Relaxed surfaces of CrNb6O4 (P4/mmm)

Miller indices refer to the conventional cell with roughly a = 4.2 Å, c = 7.9 Å. A slab's termination, or an adsorbate's site, needn't be the most stable one. Unless it was free, the lattice is the bulk crystal's, which may come from another functional.

A (001) slab (2 Cr, 12 Nb and 8 O atoms, net moment 2.1 μB), relaxed in PBEsol with the first 11 atoms held:
22
Lattice="4.2185 0 0 0 4.2185 0 0 0 28.9988" pbc="T T F"
Cr 0 0 11.414
Nb 2.109 2.109 11.414
Nb 2.109 0 13.329
Nb 0 2.109 13.329
O 2.109 2.109 13.561
Nb 0 0 15.438
O 2.109 0 15.438
O 0 2.109 15.438
O 2.109 2.109 17.314
Nb 2.109 0 17.547
Nb 0 2.109 17.547
Nb 0 0 7.45
O 2.109 0 7.359
O 0 2.109 7.359
O 2.109 2.109 9.264
Nb 2.109 0 9.402
Nb 0 2.109 9.402
Cr 0 0 19.385
Nb 2.109 2.109 19.396
Nb 2.109 0 21.086
Nb 0 2.109 21.086
O 2.109 2.109 21.585
